Relaxed surfaces of Mg3Y4S9 (I41/amd)

Miller indices refer to the conventional cell with roughly a = 16.3 Å, c = 10.9 Å. A slab's termination, or an adsorbate's site, needn't be the most stable one. Unless it was free, the lattice is the bulk crystal's, which may come from another functional.

A (001) slab (24 Mg, 72 S and 32 Y atoms), relaxed in r2SCAN:
128
Lattice="16.6801 0 0 0 16.6801 0 0 0 26.2691" pbc="T T F"
S 16.641 2.564 8.704
S 0.039 14.116 8.704
S 14.018 5.35 8.795
S 2.548 5.408 8.816
S 2.662 11.33 8.795
S 14.132 11.272 8.816
S 11.317 2.473 8.975
S 5.36 2.885 9.008
S 8.384 5.916 9.004
S 8.296 10.764 9.004
S 11.32 13.795 9.008
S 5.364 14.207 8.975
S 2.744 0.073 9.077
Y 5.721 0.127 9.071
Y 2.614 2.839 9.143
Y 13.963 2.768 9.087
Mg 6.029 5.593 9.108
S 5.351 7.975 9.123
S 11.329 8.706 9.123
Mg 10.651 11.087 9.108
Y 14.066 13.841 9.143
Y 2.717 13.912 9.087
Y 10.959 16.554 9.071
S 13.936 16.607 9.077
S 8.34 0 9.236
S 0 8.34 9.24
Mg 0 0 9.313
Y 16.604 5.735 9.299
Y 0.076 10.945 9.299
Mg 8.34 8.34 9.382
Mg 12.532 6.804 10.125
Mg 4.148 9.876 10.125
Mg 3.683 6.814 10.476
Mg 12.998 9.867 10.476
Y 11.052 2.77 11.624
Y 8.405 5.706 11.597
Y 8.275 10.974 11.597
Y 5.628 13.91 11.624
S 5.57 0.048 11.707
S 2.876 2.719 11.745
S 13.759 2.67 11.722
S 14.046 8.117 11.718
S 2.634 8.563 11.718
S 2.921 14.011 11.722
S 13.804 13.961 11.745
S 11.11 16.632 11.707
S 0 0 11.796
Mg 8.34 0 11.755
Y 5.575 2.825 11.779
S 8.324 2.791 11.844
S 11.11 5.448 11.765
S 5.591 5.494 11.764
Mg 0 8.34 11.762
S 5.57 11.232 11.765
S 11.089 11.186 11.764
S 8.356 13.889 11.844
Y 11.105 13.855 11.779
S 0.089 5.588 11.906
S 16.591 11.092 11.906
Y 2.655 0.021 11.954
S 8.34 8.34 11.992
Y 14.025 16.659 11.954
Mg 15.119 4.206 13.042
Mg 1.561 12.474 13.042
Mg 1.561 4.134 13.227
Mg 15.119 12.546 13.227
S 8.34 0 14.278
Y 14.025 8.319 14.316
Y 2.655 8.361 14.316
S 16.591 2.752 14.363
S 8.356 5.549 14.425
S 8.324 11.131 14.425
S 0.089 13.928 14.363
Mg 0 0 14.507
S 11.089 2.846 14.505
S 5.57 2.892 14.504
Y 11.105 5.515 14.49
S 13.804 5.621 14.524
S 2.921 5.67 14.547
S 0 8.34 14.474
Mg 8.34 8.34 14.514
S 13.759 11.01 14.547
S 2.876 11.059 14.524
Y 5.575 11.165 14.49
S 5.591 13.834 14.505
S 11.11 13.788 14.504
S 2.634 0.223 14.551
Y 5.628 5.57 14.645
S 11.11 8.292 14.562
S 5.57 8.388 14.562
Y 11.052 11.11 14.645
S 14.046 16.457 14.551
Y 8.275 2.634 14.672
Y 8.405 14.046 14.672
Mg 12.998 1.527 15.793
Mg 3.683 15.154 15.793
Mg 4.148 1.536 16.144
Mg 12.532 15.144 16.144
Mg 8.34 0 16.887
S 0 0 17.03
Y 0.076 2.605 16.97
Mg 0 8.34 16.956
S 8.34 8.34 17.033
Y 16.604 14.075 16.97
S 11.329 0.365 17.146
Y 14.066 5.501 17.126
Y 2.614 11.179 17.126
S 5.351 16.315 17.146
Mg 10.651 2.747 17.161
Y 2.717 5.572 17.182
Y 10.959 8.214 17.198
S 13.936 8.267 17.192
S 2.744 8.413 17.192
Y 5.721 8.467 17.198
Y 13.963 11.108 17.182
Mg 6.029 13.933 17.161
S 8.296 2.424 17.266
S 11.32 5.455 17.261
S 5.364 5.867 17.294
S 11.317 10.813 17.294
S 5.36 11.225 17.261
S 8.384 14.256 17.266
S 14.132 2.932 17.453
S 2.662 2.99 17.474
S 2.548 13.748 17.453
S 14.018 13.69 17.474
S 0.039 5.776 17.565
S 16.641 10.904 17.565

A (100) slab (24 Mg, 72 S and 32 Y atoms), relaxed in r2SCAN:
128
Lattice="10.9691 0 0 0 16.6801 0 0 0 31.9801" pbc="T T F"
S 8.152 2.594 8.659
S 0.075 5.746 8.659
S 0.075 10.932 8.658
S 8.151 14.088 8.658
S 2.892 2.782 9.087
S 5.335 5.558 9.087
S 5.336 11.123 9.083
S 2.891 13.897 9.083
S 5.431 0.001 9.225
Y 5.615 2.803 9.205
Y 2.612 5.537 9.205
S 2.796 8.339 9.225
Y 2.613 11.142 9.201
Y 5.614 13.878 9.201
S 0.176 0.002 9.342
Y 8.579 0.001 9.278
S 8.051 8.338 9.342
Y 10.617 8.339 9.278
Mg 2.63 0.008 9.366
Mg 5.597 8.332 9.366
Mg 9.598 4.17 9.942
Mg 9.598 12.51 9.939
S 10.839 2.778 11.723
S 8.357 5.562 11.723
S 8.358 11.116 11.722
S 10.838 13.904 11.722
S 2.853 0 11.832
Mg 5.568 0 11.806
Y 2.497 2.705 11.789
S 5.395 2.782 11.843
S 2.832 5.558 11.843
Y 5.73 5.635 11.789
Mg 2.658 8.34 11.806
S 5.374 8.34 11.832
Mg 8.321 8.342 11.825
Y 5.73 11.045 11.783
S 2.831 11.122 11.839
S 5.396 13.898 11.839
Y 2.497 13.975 11.783
Mg 10.875 16.678 11.825
S 8.185 0.002 11.89
S 0.042 8.338 11.89
Mg 9.598 4.17 13.285
Mg 9.598 12.51 13.284
S 0.152 0 14.517
S 5.609 0.001 14.549
Y 8.451 0.001 14.518
S 2.785 2.891 14.489
S 5.442 5.449 14.489
S 2.618 8.34 14.549
S 8.074 8.34 14.517
Y 10.745 8.339 14.518
S 5.443 11.232 14.484
S 2.784 13.788 14.484
Y 5.498 2.757 14.58
Y 2.729 5.583 14.58
Y 2.731 11.095 14.576
Y 5.496 13.925 14.576
S 8.209 2.706 14.73
S 0.018 5.634 14.73
S 0.019 11.044 14.726
S 8.208 13.976 14.726
Mg 1.369 1.579 15.992
Mg 6.858 6.761 15.992
Mg 6.853 9.919 15.988
Mg 1.373 15.101 15.988
S 5.504 2.704 17.254
S 2.723 5.636 17.254
S 2.724 11.046 17.25
S 5.503 13.975 17.25
S 8.102 -0.001 17.431
Y 8.215 2.755 17.404
Y 0.012 5.585 17.404
S 0.125 8.341 17.431
Y 0.013 11.097 17.4
Y 8.214 13.924 17.4
S 2.59 0 17.463
Y 5.26 -0.001 17.462
S 10.928 2.892 17.497
S 8.268 5.448 17.497
Y 2.967 8.341 17.462
S 5.637 8.34 17.463
S 8.269 11.231 17.491
S 10.927 13.79 17.491
Mg 4.113 4.17 18.696
Mg 4.113 12.51 18.695
S 10.858 0 20.148
S 8.316 2.782 20.141
S 10.88 5.558 20.141
S 2.701 8.342 20.09
S 8.338 8.34 20.148
S 10.88 11.122 20.137
S 8.316 13.898 20.137
S 5.526 16.678 20.09
Mg 2.836 0.002 20.155
Mg 8.143 0 20.174
Y 0.245 2.705 20.197
Y 7.981 5.635 20.197
Mg 0.084 8.34 20.174
Mg 5.391 8.338 20.155
Y 7.982 11.045 20.191
Y 0.245 13.975 20.191
S 2.874 2.776 20.258
S 5.353 5.564 20.258
S 5.355 11.118 20.257
S 2.872 13.902 20.257
Mg 4.113 4.17 22.041
Mg 4.113 12.51 22.038
S 5.661 8.342 22.638
Mg 8.114 8.349 22.614
Mg 0.113 16.672 22.614
S 2.566 16.678 22.638
Y 5.132 -0.001 22.702
Y 3.094 8.341 22.702
S 8.281 -0.001 22.755
Y 8.098 2.802 22.779
Y 0.129 5.538 22.779
S 10.915 8.341 22.755
Y 0.131 11.143 22.775
Y 8.096 13.877 22.775
S 10.821 2.783 22.897
S 8.375 5.557 22.897
S 8.376 11.122 22.894
S 10.82 13.898 22.894
S 5.56 2.592 23.322
S 2.667 5.748 23.322
S 2.667 10.934 23.321
S 5.559 14.086 23.321

A (101) slab (24 Mg, 72 S and 32 Y atoms), relaxed in r2SCAN with the first 69 atoms held:
128
Lattice="13.0074 0 0 2.3126 12.8002 0 0 0 33.4374" pbc="T T F"
Y 11.808 2.567 12.107
S 10.13 4.668 12.105
S 6.395 9.139 12.105
Y 4.625 11.163 12.107
S 0.509 0.425 12.223
Mg 7.729 4.409 12.466
Mg 5.713 6.822 12.466
S 12.932 10.805 12.71
Y 8.816 0.067 12.825
S 7.047 2.092 12.827
S 3.311 6.563 12.827
Y 1.634 8.664 12.825
S 13.627 4.071 13.503
S 6.428 12.686 13.503
Mg 2.313 1.932 13.612
S 9.981 8.339 13.595
Y 11.575 6.226 13.795
Y 8.185 10.284 13.795
S 10.586 1.482 14.274
S 7.131 5.958 14.296
S 3.34 10.154 14.274
Y 14.689 12.273 14.634
Y 5.825 1.298 15.117
Y 2.313 5.501 15.117
S 13.58 7.55 15.061
S 9.844 12.021 15.061
S 4.006 3.347 15.219
S 1.165 0.973 15.887
Mg 8.816 7.366 15.903
S 10.501 5.233 16.017
S 7.016 9.404 16.017
Mg 9.904 2.841 16.185
Mg 4.556 9.241 16.185
S 7.502 2.763 16.622
Y 6.057 5.061 16.558
S 4.053 6.891 16.622
S 13.52 11.296 16.815
Mg 13.076 8.877 17.049
Mg 11.06 11.29 17.049
S 10.616 8.87 17.282
S 4.763 0.475 17.475
Y 2.759 2.305 17.539
S 1.314 4.603 17.475
Mg 11.92 4.525 17.912
Mg 6.572 10.925 17.912
S 11.322 2.134 18.08
S 4.113 10.763 18.08
Mg 0 0 18.194
S 7.652 6.393 18.211
S 4.81 4.019 18.878
Y 6.504 1.865 18.981
Y 2.991 6.069 18.981
S 14.292 8.146 19.036
S 10.557 12.617 19.036
Y 9.448 7.894 19.463
S 1.685 1.408 19.801
S 11.238 5.884 19.824
S 7.789 10.013 19.824
Y 10.249 1.14 20.302
Y 2.944 9.883 20.302
Mg 6.504 5.434 20.485
S 14.155 11.827 20.502
S 8.197 3.296 20.595
S 4.7 7.48 20.595
S 5.505 0.804 21.27
S 1.77 5.275 21.27
Y 13.007 7.299 21.272
Y 9.495 11.503 21.272
S 11.204 9.361 21.388
S 2.717 2.27 7.323
Mg 2.32 0.084 8.117
Mg 0.495 2.268 8.117
S 15.266 12.755 8.083
S 9.368 4.484 8.19
S 6.078 8.421 8.19
Y 7.503 6.269 8.753
S 6.191 2.037 8.904
S 3.106 5.73 8.904
Mg 4.099 3.425 8.967
S 12.1 10.109 9.217
Mg 8.49 2.498 9.264
Mg 3.967 7.91 9.264
S 12.803 3.774 9.825
S 9.348 7.81 9.791
S 5.99 11.928 9.825
Y 11.029 5.746 9.871
Y 7.615 9.832 9.871
Y 13.891 11.606 10.092
S 10.03 1.127 10.591
S 2.892 9.67 10.591
S 6.288 5.254 10.737
Y 5.28 0.947 11.114
Y 1.871 5.028 11.114
S 3.324 2.777 11.344
Mg 11.19 9.349 11.296
S 12.838 7.095 11.425
S 9.264 11.372 11.425
Mg 3.123 0.47 21.45
Mg 1.018 2.989 21.45
S 8.328 6.958 21.892
S 11.69 2.729 22.015
S 4.764 11.018 22.015
Y 9.966 4.824 22.085
Y 6.519 8.95 22.085
S 5.436 4.542 22.641
S 8.997 0.244 22.681
S 1.839 8.81 22.681
Mg 13.016 10.875 22.892
Y 7.036 2.379 23.008
Y 3.592 6.501 23.008
S 2.324 1.942 23.244
S 11.772 6.287 23.553
S 8.28 10.467 23.553
Y 10.308 8.612 23.8
Y 10.727 1.707 24.25
Mg 4.028 3.365 24.286
S 8.989 3.647 24.28
S 5.187 8.197 24.28
Y 3.587 10.252 24.25
S 14.705 12.286 24.344
Mg 13.309 4.807 24.792
Mg 7.096 12.242 24.792
S 11.974 10.005 24.912
S 5.571 1.66 25.108
S 2.624 5.187 25.108
Y 1.197 1 25.367
S 12.451 2.866 25.94
S 5.034 11.743 25.94

A (112) slab (36 Mg, 108 S and 48 Y atoms), relaxed in r2SCAN:
192
Lattice="13.0074 0 0 0 23.5892 0 0 0 30.1839" pbc="T T F"
S 1.443 3.847 7.625
S 7.947 13.845 7.625
S 1.373 7.874 7.652
S 7.877 9.818 7.652
S 7.524 5.839 7.943
S 1.02 11.853 7.943
Y 9.19 7.603 8.367
Y 2.687 10.089 8.367
Y 2.894 5.92 8.511
Y 9.398 11.772 8.511
Mg 12.398 3.769 8.873
Mg 5.895 13.923 8.873
S 4.757 0.369 9.03
S 11.261 17.323 9.03
Y 2.869 2.197 9.091
Y 9.372 15.495 9.091
S 11.248 5.935 9.23
S 4.744 11.757 9.23
S 4.515 19.981 9.235
S 11.018 21.3 9.235
S 11.515 1.595 9.312
S 4.725 4.028 9.331
S 11.228 13.663 9.331
S 5.011 16.096 9.312
S 4.641 7.859 9.381
S 11.144 9.833 9.381
Y 12.978 7.92 9.938
Y 6.474 9.772 9.938
Mg 2.352 19.636 10.033
Mg 8.856 21.646 10.033
Y 6.412 2.1 10.123
Mg 6.396 5.963 10.069
Mg 12.9 11.729 10.069
Y 12.916 15.592 10.123
Mg 5.857 18.248 10.236
Mg 12.36 23.034 10.236
Mg 10.743 19.236 10.442
Mg 4.239 22.045 10.442
S 8.142 19.424 10.722
S 1.638 21.857 10.722
S 8.178 0.189 10.872
S 1.736 6.072 10.876
S 8.304 7.862 10.909
S 1.801 9.829 10.909
S 8.24 11.619 10.876
S 1.674 17.503 10.872
S 8.275 3.878 11.056
S 1.771 13.814 11.056
S 1.653 2.06 11.316
S 8.157 15.632 11.316
Y 10.256 1.877 11.598
Y 3.752 15.815 11.598
Y 10.036 5.892 11.718
Y 3.532 11.8 11.718
Y 3.56 7.819 11.972
Y 10.064 9.873 11.972
Mg 1.141 4.2 12.326
Mg 7.645 13.492 12.326
S 11.777 7.81 12.425
S 5.274 9.882 12.425
S 5.514 1.957 12.612
S 11.715 3.963 12.563
S 5.368 5.941 12.554
S 11.872 11.751 12.554
S 5.211 13.729 12.563
S 12.018 15.735 12.612
S 5.203 17.821 12.691
S 11.945 19.606 12.654
S 5.441 21.675 12.654
S 11.706 23.46 12.691
Mg 3.136 1.934 13.207
Mg 9.639 15.758 13.207
Y 7.127 19.572 13.228
Y 0.623 21.709 13.228
Y 7.179 0 13.425
Y 0.675 17.692 13.425
Y 6.976 4.09 13.517
Y 0.472 13.602 13.517
S 9.007 1.9 14.175
S 8.981 5.759 14.233
S 2.477 11.933 14.233
S 2.504 15.792 14.175
S 2.563 4.06 14.287
S 9.067 13.632 14.287
S 8.91 17.823 14.332
S 2.406 23.458 14.332
S 2.395 7.837 14.387
S 8.899 9.855 14.387
S 2.36 19.67 14.351
S 8.864 21.612 14.351
Mg 12.932 7.747 14.589
Mg 6.429 9.945 14.589
Mg 10.695 0.013 15.092
Y 10.695 3.867 15.092
Mg 4.191 5.982 15.092
Mg 10.695 11.71 15.092
Y 4.191 13.825 15.092
Mg 4.191 17.679 15.092
Y 10.695 19.682 15.092
Y 4.191 21.599 15.092
Mg 8.457 7.747 15.595
Mg 1.954 9.945 15.595
S 5.987 7.837 15.797
S 12.491 9.855 15.797
S 6.022 19.67 15.833
S 12.526 21.612 15.833
S 5.819 4.06 15.897
S 12.323 13.632 15.897
S 12.48 17.823 15.852
S 5.976 23.458 15.852
S 12.382 1.9 16.008
S 12.409 5.759 15.951
S 5.905 11.933 15.951
S 5.879 15.792 16.008
Y 1.407 4.09 16.667
Y 7.91 13.602 16.667
Y 1.203 0 16.758
Y 7.707 17.692 16.758
Mg 5.247 1.934 16.977
Mg 11.75 15.758 16.977
Y 1.255 19.572 16.955
Y 7.759 21.709 16.955
S 3.18 17.821 17.493
S 9.445 19.606 17.529
S 2.941 21.675 17.529
S 9.683 23.46 17.493
S 2.868 1.957 17.572
S 9.675 3.963 17.621
S 3.014 5.941 17.63
S 9.518 11.751 17.63
S 3.171 13.729 17.621
S 9.372 15.735 17.572
S 9.612 7.81 17.759
S 3.109 9.882 17.759
Mg 7.241 4.2 17.858
Mg 0.738 13.492 17.858
Y 4.822 7.819 18.212
Y 11.326 9.873 18.212
Y 11.354 5.892 18.466
Y 4.85 11.8 18.466
Y 11.134 1.877 18.586
Y 4.63 15.815 18.586
S 6.729 2.06 18.868
S 0.225 15.632 18.868
S 0.107 3.878 19.128
S 6.611 13.814 19.128
S 0.204 0.189 19.312
S 6.646 6.072 19.308
S 0.078 7.862 19.275
S 6.582 9.829 19.275
S 0.142 11.619 19.308
S 6.708 17.503 19.312
S 0.24 19.424 19.462
S 6.744 21.857 19.462
Mg 10.647 19.236 19.742
Mg 4.143 22.045 19.742
Mg 2.526 18.248 19.947
Mg 9.029 23.034 19.947
Y 1.971 2.1 20.061
Mg 1.986 5.963 20.115
Mg 8.49 11.729 20.115
Y 8.474 15.592 20.061
Y 8.412 7.92 20.245
Y 1.908 9.772 20.245
Mg 6.03 19.636 20.151
Mg 12.534 21.646 20.151
S 3.742 7.859 20.803
S 10.245 9.833 20.803
S 9.875 1.595 20.872
S 3.658 4.028 20.853
S 10.161 13.663 20.853
S 3.371 16.096 20.872
S 3.868 19.981 20.949
S 10.371 21.3 20.949
S 10.142 5.935 20.954
S 3.638 11.757 20.954
Y 5.514 2.197 21.093
Y 12.018 15.495 21.093
S 3.625 0.369 21.154
S 10.129 17.323 21.154
Mg 8.991 3.769 21.311
Mg 2.488 13.923 21.311
Y 5.488 5.92 21.672
Y 11.992 11.772 21.672
Y 12.199 7.603 21.817
Y 5.696 10.089 21.817
S 0.858 5.839 22.241
S 7.362 11.853 22.241
S 7.009 7.874 22.532
S 0.505 9.818 22.532
S 6.939 3.847 22.559
S 0.436 13.845 22.559

A (211) slab (24 Mg, 72 S and 32 Y atoms), relaxed in r2SCAN with the first 56 atoms held:
128
Lattice="13.0074 0 0 6.0698 19.0186 0 0 0 29.1567" pbc="T T F"
S 8.892 4.552 11.864
Y 4.191 5.156 12.22
S 9.41 8.232 12.181
S 11.843 1.965 12.276
Mg 14.886 11.46 12.265
S 7.384 14.639 12.311
Y 12.573 17.763 12.311
S 12.498 5.642 12.726
S 10.123 12.223 12.667
Mg 4.982 14.918 12.657
Y 7.183 2.62 12.794
S 7.755 18.559 12.81
Y 10.249 0.017 13.119
S 2.422 3.384 13.197
S 13.086 9.73 13.347
S 10.88 15.826 13.259
Mg 10.626 9.953 13.416
Y 7.751 6.549 13.518
S 5.505 0.778 13.805
Mg 10.695 3.901 13.807
S 2.906 6.976 13.77
S 13.721 13.425 13.818
Mg 3.104 1.179 13.997
Mg 6.138 10.688 13.997
S 5.961 4.615 14.17
S 3.679 10.807 14.199
Y 9.061 14.08 14.337
S 14.267 17.288 14.414
S 9.002 1.975 14.742
Y 14.207 5.183 14.82
S 6.582 8.456 14.958
S 17.308 14.648 14.987
Mg 4.122 8.574 15.16
Mg 7.157 18.083 15.16
S 9.547 5.838 15.338
Mg 12.573 15.361 15.349
S 7.355 12.287 15.386
S 17.763 18.485 15.351
Y 15.517 12.713 15.639
Mg 12.642 9.31 15.741
S 10.182 9.533 15.81
S 12.388 3.436 15.897
Y 6.95 0.227 16.037
S 7.839 15.879 15.96
S 2.506 0.703 16.347
S 10.77 13.621 16.431
Y 16.086 16.643 16.362
Mg 5.279 4.345 16.5
S 13.146 7.04 16.49
Y 10.695 1.499 16.846
S 2.877 4.624 16.846
Mg 8.382 7.803 16.891
Y 6.07 14.106 16.937
S 11.426 17.298 16.88
S 13.858 11.03 16.976
S 14.377 14.71 17.293
S 3.099 7.152 7.201
S 8.463 2.862 8.145
Mg 10.86 2.718 8.33
Y 14.017 6.453 8.296
S 5.773 9.695 8.37
S 11.195 0.399 8.667
S 8.902 6.734 8.761
S 12.135 4.605 9.026
S 9.486 10.753 9.107
Mg 8.911 0.743 9.162
Mg 4.216 7.937 9.152
S 1.542 1.63 9.648
Y 7.385 4.784 9.614
S 12.529 8.15 9.719
Mg 11.752 10.483 9.75
S 10.077 14.648 9.876
Y 7.776 8.888 9.95
Y 4.645 11.167 10.142
S 13.441 12.013 10.277
Mg 3.758 1.402 10.433
S 2.296 5.715 10.419
S 10.797 18.298 10.374
S 13.484 16.015 10.515
Mg 12.719 0.253 10.639
S 5.431 3.205 10.739
Y 10.686 6.377 10.652
Y 8.583 12.704 10.673
S 15.961 9.414 10.842
Mg 15.717 15.577 10.778
S 5.976 6.83 10.949
Y 13.65 3.585 11.121
S 16.709 13.423 11.191
S 8.247 0.582 11.427
Y 9.099 16.608 11.416
Y 12.171 13.913 11.536
S 6.74 10.866 11.643
S 17.429 17.095 11.592
Y 14.154 7.801 11.924
Y 9.188 11.49 17.207
S 3.522 8.362 17.508
S 5.743 2.112 17.641
Y 11.092 5.366 17.615
S 15.002 18.689 17.681
Y 1.125 2.692 17.769
Mg 4.104 0.041 17.989
S 6.592 5.759 17.996
S 4.387 12.234 18.048
Y 9.701 15.665 18.062
Mg 7.545 3.56 18.41
S 7.384 9.8 18.369
Y 14.668 6.554 18.485
S 9.806 3.29 18.616
Y 12.724 13.064 18.627
S 8.024 13.553 18.599
S 17.864 15.948 18.584
S 12.525 0.918 18.752
Mg 6.533 17.799 18.798
S 9.838 7.276 18.876
Y 5.632 8.019 18.962
Y 15.45 10.319 19.181
S 13.184 4.624 19.312
Mg 11.472 8.875 19.379
S 10.707 11.213 19.533
S 8.806 17.709 19.499
Mg 5.944 11.174 19.794
S 13.733 8.518 20.046
Y 17.028 13.856 20.073
S 11.037 14.619 20.188
S 14.713 12.626 20.426
S 4.497 9.465 20.764
Y 9.137 12.99 20.758
S 6.26 12.985 21.356

A (101) slab (24 Mg, 72 S and 32 Y atoms), relaxed in r2SCAN:
128
Lattice="13.0074 0 0 2.3126 12.8002 0 0 0 33.6299" pbc="T T F"
S 9.389 4.51 7.932
S 6.143 8.368 7.915
S 0.21 0.05 8.184
Y 7.589 6.298 8.6
S 6.201 2.206 8.75
S 3.249 5.692 8.768
S 12.101 10.111 8.906
Mg 8.546 2.531 9.024
Mg 4.032 7.934 8.995
S 5.99 11.981 9.526
Mg 1.353 1.475 9.588
S 12.891 3.661 9.606
Mg 4.788 3.997 9.578
Y 11.11 5.671 9.582
S 9.415 7.816 9.599
Y 7.587 9.887 9.561
Y 13.932 11.631 9.75
S 10.01 1.117 10.346
S 2.866 9.609 10.311
S 6.446 5.386 10.746
Y 5.298 0.81 10.834
Y 1.775 5.066 10.891
Mg 11.173 9.33 10.947
S 3.195 2.67 10.983
S 12.853 7.102 11.162
S 9.291 11.357 11.16
Y 4.606 11.171 11.669
Y 11.761 2.564 11.828
S 10.125 4.694 11.835
S 6.396 9.145 11.808
S 0.569 0.512 11.96
Y 8.84 0.048 12.534
Mg 7.808 4.399 12.534
Mg 5.734 6.92 12.525
Y 1.653 8.698 12.535
S 13.019 10.865 12.471
S 7.025 2.092 12.568
S 3.328 6.538 12.601
S 6.409 12.67 13.23
S 13.606 4.071 13.282
S 9.998 8.36 13.376
Mg 2.248 1.87 13.463
Y 8.185 10.297 13.539
Y 11.598 6.256 13.555
S 3.404 10.177 13.947
S 10.578 1.491 14.013
S 7.202 6.02 14.23
Y 14.672 12.239 14.331
Y 5.811 1.263 14.848
S 13.593 7.587 14.807
S 9.857 12.017 14.799
S 4.009 3.352 14.941
Y 2.286 5.511 14.885
S 1.139 0.955 15.632
Mg 8.866 7.413 15.717
S 10.517 5.223 15.762
S 7.016 9.422 15.771
Mg 4.544 9.269 15.929
Mg 9.908 2.827 15.96
S 7.49 2.757 16.362
Y 6.051 5.061 16.411
S 4.052 6.901 16.389
S 13.521 11.296 16.54
Mg 13.081 8.875 16.825
Mg 11.055 11.292 16.805
S 10.615 8.871 17.09
S 4.765 0.466 17.241
Y 2.766 2.305 17.219
S 1.326 4.609 17.268
Mg 11.915 4.539 17.67
Mg 6.584 10.897 17.701
S 11.307 2.143 17.868
S 4.113 10.745 17.859
Mg 15.27 12.753 17.913
S 7.677 6.412 17.998
Y 6.531 1.855 18.745
S 4.807 4.014 18.689
Y 3.005 6.103 18.782
S 14.279 8.15 18.831
S 10.543 12.58 18.823
Y 9.464 7.928 19.299
S 1.614 1.346 19.4
S 11.245 5.875 19.617
S 7.725 9.99 19.683
Y 10.226 1.11 20.075
Y 2.944 9.869 20.091
Mg 6.568 5.496 20.167
S 8.217 3.296 20.348
S 14.138 11.806 20.254
S 4.72 7.497 20.4
S 5.489 0.828 21.029
Mg 3.082 0.446 21.105
Mg 1.008 2.968 21.095
S 1.791 5.274 21.061
Y 12.984 7.319 21.096
Y 9.476 11.468 21.095
S 11.118 9.301 21.159
S 8.248 6.855 21.67
S 11.698 2.672 21.795
Y 10.062 4.802 21.802
S 4.733 11.022 21.822
Y 6.523 8.995 21.961
S 8.97 0.265 22.468
S 1.838 8.81 22.47
S 5.621 4.697 22.647
Y 7.041 2.3 22.739
Mg 12.963 10.836 22.683
Y 3.518 6.556 22.796
S 2.37 1.981 22.884
S 11.813 6.25 23.284
S 8.263 10.557 23.319
Y 10.204 8.535 23.88
Y 10.713 1.695 24.048
S 8.933 3.706 24.024
Mg 7.464 5.891 24.042
S 14.721 12.351 24.031
Mg 4.028 3.37 24.052
S 5.139 8.186 24.104
Y 3.541 10.28 24.069
Mg 13.278 4.835 24.606
Mg 7.097 12.233 24.635
S 12.035 10.055 24.724
S 5.568 1.675 24.862
S 2.616 5.16 24.88
Y 1.227 1.068 25.03
S 8.606 7.316 25.446
S 12.434 2.856 25.698
S 4.985 11.798 25.715

A (110) slab (12 Mg, 36 S and 16 Y atoms), relaxed in r2SCAN:
64
Lattice="10.9691 0 0 5.4846 11.7946 0 0 0 25.2449" pbc="T T F"
S 11.147 5.829 7.542
S 5.306 5.965 7.542
S 5.337 1.8 7.646
S 11.117 9.995 7.646
S 11.228 1.829 7.774
S 5.226 9.965 7.774
Y 2.742 5.897 8.049
Y 2.821 1.707 8.215
Y 13.632 10.088 8.215
Mg 6.148 3.872 8.403
Mg 10.306 7.922 8.403
Y 10.773 3.85 9.374
Y 5.68 7.945 9.374
Mg 0 0 9.503
Mg 5.485 0 9.534
S 2.612 3.916 9.691
S 13.842 7.879 9.691
S 8.185 0.218 9.808
S 8.119 3.978 9.831
S 8.335 7.816 9.831
S 8.268 11.577 9.808
S 5.317 1.986 11.516
S 10.923 5.687 11.472
S 5.53 6.107 11.472
S 11.137 9.808 11.516
S 10.808 1.945 11.555
Mg 4.123 4.145 11.647
Mg 12.33 7.65 11.647
S 5.646 9.85 11.555
Y 7.977 1.993 11.746
Y 8.476 9.802 11.746
Y 8.227 5.897 11.76
Y 0 0 13.485
Y 11.219 3.905 13.499
Y 5.235 7.89 13.499
Mg 4.104 1.753 13.598
Mg 12.35 10.042 13.598
S 2.91 3.911 13.729
S 8.388 3.953 13.69
S 8.066 7.842 13.69
S 13.544 7.884 13.729
S 8.272 0.21 13.773
S 8.181 11.585 13.773
S 11.077 1.919 15.414
S 11.011 5.679 15.437
S 5.443 6.115 15.437
S 5.377 9.876 15.414
S 5.615 1.981 15.554
S 10.839 9.813 15.554
Mg 2.742 5.897 15.711
Mg 8.227 5.897 15.742
Y 8.422 2.047 15.871
Y 8.031 9.747 15.871
Mg 2.079 2.025 16.842
Mg 14.375 9.77 16.842
Y 5.406 4.19 17.03
Y 11.048 7.604 17.03
Y 5.485 0 17.195
S 7.968 4.068 17.471
S 8.486 7.727 17.471
S 2.89 4.098 17.599
S 13.563 7.697 17.599
S 8.049 0.068 17.703
S 8.405 11.727 17.703
